Relaxed surfaces of Mg3Nb2O8 (C2/m)

Miller indices refer to the conventional cell with roughly a = 10.6 Å, b = 6.2 Å, c = 5.3 Å, beta = 111.3°. A slab's termination, or an adsorbate's site, needn't be the most stable one. Unless it was free, the lattice is the bulk crystal's, which may come from another functional.

A (010) slab (12 Mg, 8 Nb and 32 O atoms), relaxed in r2SCAN:
52
Lattice="5.1729 0 0 -1.3218 9.7412 0 0 0 26.9076" pbc="T T F"
O 4.03 1.397 7.442
O -0.179 8.344 7.442
Mg 2.586 0 7.558
O 1.535 1.055 8.838
O 2.317 8.686 8.838
Nb -0.132 1.88 8.884
Nb 3.983 7.861 8.884
O 0.299 3.733 8.956
O 3.552 6.009 8.956
Mg 1.926 4.871 9.148
Mg 2.586 0 10.368
O 4.279 1.175 10.425
O 2.85 3.669 10.421
Mg -0.661 4.871 10.397
O 1.001 6.072 10.421
O -0.428 8.566 10.425
Mg 0 0 11.905
O 1.758 1.123 11.947
Nb 1.999 3.016 11.941
O 0.322 3.764 11.934
O 3.529 5.977 11.934
Nb 1.852 6.725 11.941
O 2.094 8.618 11.947
O 2.794 3.701 13.447
Mg -0.661 4.871 13.401
O 1.058 6.04 13.447
Mg 2.586 0 13.507
O 4.305 1.169 13.46
O -0.454 8.572 13.46
O 1.604 1.106 14.974
Nb -0.073 1.854 14.967
O 0.168 3.747 14.961
Mg 1.926 4.871 15.003
O 3.683 5.994 14.961
Nb 3.925 7.887 14.967
O 2.247 8.635 14.974
Mg 2.586 0 16.511
O 4.249 1.202 16.486
O 2.819 3.695 16.482
Mg -0.661 4.871 16.54
O 1.032 6.046 16.482
O -0.397 8.54 16.486
Mg 0 0 17.76
O 1.626 1.138 17.952
Nb 2.057 2.99 18.024
Nb 1.794 6.751 18.024
O 2.225 8.603 17.952
O 0.391 3.815 18.07
O 3.46 5.926 18.07
Mg -0.661 4.871 19.35
O 3.068 3.473 19.466
O 0.783 6.268 19.466

A (010) slab (12 Mg, 8 Nb and 32 O atoms), relaxed in r2SCAN with the first 26 atoms held:
52
Lattice="5.1729 0 0 -1.3218 9.7412 0 0 0 25.4561" pbc="T T F"
Mg -0.661 4.871 10.428
Mg 2.586 0 10.513
O 4.312 1.151 10.483
O 2.787 3.719 10.458
O 1.064 6.022 10.458
O -0.46 8.59 10.483
O 1.647 1.136 11.99
Nb -0.056 1.838 11.99
O 0.159 3.744 11.99
Mg 1.926 4.871 11.99
O 3.692 5.997 11.99
Nb 3.907 7.903 11.99
O 2.204 8.605 11.99
Mg 2.586 0 13.467
O 4.312 1.151 13.496
O 2.787 3.719 13.521
O 1.064 6.022 13.521
O -0.46 8.59 13.496
Mg -0.661 4.871 13.551
Mg 0 0 15.028
O 1.766 1.127 15.028
Nb 1.981 3.032 15.028
O 0.279 3.735 15.028
O 3.572 6.006 15.028
Nb 1.87 6.709 15.028
O 2.085 8.615 15.028
O 4.603 0.52 7.14
O -0.752 9.222 7.14
Mg 2.586 0 7.432
O 2.992 3.57 7.46
O 0.86 6.171 7.46
Mg -0.661 4.871 7.586
O 1.848 1.147 8.946
Nb 2.039 3.048 8.914
O 0.33 3.78 8.903
O 3.521 5.961 8.903
Nb 1.812 6.693 8.914
O 2.003 8.594 8.946
Mg 0 0 8.984
O 2.84 3.712 16.53
O 1.011 6.029 16.53
Mg 2.586 0 16.646
O 4.366 1.133 16.571
Mg -0.661 4.871 16.58
O -0.515 8.608 16.571
Mg 1.926 4.871 17.845
O 1.766 1.263 17.951
Nb 0.106 1.852 17.988
Nb 3.745 7.889 17.988
O 2.085 8.478 17.951
O 0.28 3.737 18.099
O 3.571 6.004 18.099

A (111) slab (12 Mg, 8 Nb and 32 O atoms), relaxed in r2SCAN:
52
Lattice="6.0549 0 0 1.4041 7.8557 0 0 0 28.3947" pbc="T T F"
O 3.043 7.523 7.39
O 3.335 4.711 8.055
Mg 4.393 3.286 8.718
Nb 3.163 6.427 8.714
O 5.982 2.034 8.846
O 3.155 1.841 9.033
Mg 4.668 0.464 9.412
O 4.87 6.756 9.523
Nb 1.521 2.261 9.823
O 1.527 6.884 9.789
Mg 6.165 5.473 10.266
O 1.531 3.989 10.493
O 4.817 3.91 10.618
O 1.539 1.204 11.335
O 4.812 1.065 11.393
Mg 1.686 7.513 11.753
Nb 4.763 2.771 12.075
O 6.308 6.049 12.188
O 3.154 6.101 12.188
Mg 1.718 4.601 12.571
O 6.324 3.13 12.982
O 3.158 3.185 13.034
Nb 4.687 6.468 13.136
Mg 1.721 1.694 13.353
O 0.378 0.169 13.802
O 3.201 0.323 13.807
O 1.821 5.198 14.587
O 4.644 5.351 14.593
Mg 3.301 3.826 15.042
Nb 1.739 6.908 15.259
O 1.864 2.335 15.36
O 4.753 2.39 15.413
Mg 3.304 0.92 15.824
O 3.272 7.275 16.207
O 6.173 7.327 16.207
Nb 6.314 2.75 16.32
Mg 4.74 5.863 16.641
O 6.265 4.456 17.002
O 3.483 4.317 17.059
O 6.26 1.611 17.777
O 3.491 1.532 17.902
Mg 4.912 0.047 18.128
Nb 3.501 3.259 18.572
O 4.899 6.492 18.606
O 1.557 6.62 18.872
Mg 6.409 5.057 18.983
O 1.867 3.679 19.362
O 5.095 3.486 19.548
Mg 0.629 2.234 19.677
Nb 3.263 6.949 19.681
O 1.687 0.81 20.339
O 3.384 5.853 21.005

A (110) slab (12 Mg, 8 Nb and 32 O atoms), relaxed in r2SCAN:
52
Lattice="6.5954 0 0 -1.5015 9.0049 0 0 0 25.0914" pbc="T T F"
Mg 5.022 8.828 7.832
O 4.623 0.03 7.921
O 2.476 2.216 8.019
O 0.378 4.592 8.016
O 5.016 6.953 8
Mg 0.766 2.814 8.82
Mg 3.131 7.048 8.8
Nb 3.863 1.472 8.926
Nb -0.226 5.99 8.96
O 0.603 0.743 9.343
O 5.253 2.665 9.272
O 1.175 7.211 9.259
O 3.167 5.193 9.472
O 3.272 0.914 10.596
O -0.767 5.438 10.631
O 3.767 7.978 10.558
O 1.172 3.424 10.661
Nb 0.015 0.143 11.015
Nb 2.545 4.616 11.049
Mg 5.752 3.459 11.177
Mg 1.72 7.958 11.178
O 5.779 1.494 11.923
O 1.738 6.05 11.913
O 3.857 3.573 11.971
O -0.22 8.098 11.966
Mg 3.774 1.588 12.535
Mg -0.231 6.081 12.557
O -0.313 4.096 13.12
O 2.262 8.576 13.125
O 1.806 1.619 13.178
O 4.36 6.176 13.169
Mg 4.387 4.21 13.914
Mg 0.323 8.716 13.914
Nb 0.999 3.053 14.042
Nb 3.528 7.527 14.076
O 2.371 4.245 14.431
O 4.311 2.231 14.46
O 0.272 6.755 14.495
O 4.87 8.697 14.533
O 0.377 2.477 15.619
O 2.94 6.927 15.749
O 2.368 0.459 15.832
O 4.886 5.005 15.82
Nb 3.77 1.68 16.132
Nb -0.319 6.197 16.165
Mg 0.412 0.622 16.291
Mg 2.778 4.855 16.271
O 5.123 0.716 17.091
O 3.166 3.077 17.076
O 1.068 5.454 17.072
O -1.079 7.64 17.171
Mg 3.615 7.846 17.26

A (021) slab (12 Mg, 8 Nb and 32 O atoms), relaxed in r2SCAN:
52
Lattice="6.5954 0 0 1.2978 9.0365 0 0 0 26.3414" pbc="T T F"
O 4.91 3.778 7.404
O 1.946 4.322 8.742
O 6.748 1.85 8.758
O 3.91 6.566 8.822
Nb 5.4 3.225 8.959
Mg 1.981 2.42 9.349
Mg 5.776 6.545 9.387
Mg 0.235 0.091 9.54
Nb 2.53 5.742 9.665
O 1.106 7.181 9.732
O 2.149 0.316 9.925
O 3.896 2.526 9.888
O 5.917 4.735 10.005
O 3.323 5.075 11.225
O 5.403 7.349 11.242
O 6.01 0.525 11.316
O 1.353 2.685 11.369
Nb 4.117 8.733 11.52
Mg 3.362 3.075 11.798
Mg 5.312 5.289 11.879
Mg 7.309 7.61 11.926
Nb 6.59 1.957 12.352
O 2.7 7.962 12.422
O 7.323 5.65 12.465
O 3.393 1.097 12.552
O 5.297 3.338 12.574
O 2.848 3.642 13.768
O 4.753 5.882 13.789
O 0.822 1.33 13.876
O 6.743 8.054 13.919
Nb 1.555 5.023 13.989
Mg 2.135 8.406 14.415
Mg 2.834 1.691 14.463
Mg 4.783 3.905 14.543
Nb 5.326 7.283 14.822
O 6.792 4.295 14.973
O 2.136 6.455 15.026
O 4.823 1.905 15.116
O 4.041 8.667 15.1
O 2.228 2.245 16.337
O 5.996 6.664 16.416
O 4.249 4.454 16.454
O 1.742 8.836 16.61
Nb 5.615 1.238 16.676
Mg 1.316 6.889 16.802
Mg 2.369 0.435 16.954
Mg 6.165 4.56 16.992
Nb 2.746 3.754 17.382
O 4.236 0.414 17.519
O 6.2 2.658 17.599
O 1.398 5.13 17.583
O 3.236 3.202 18.938
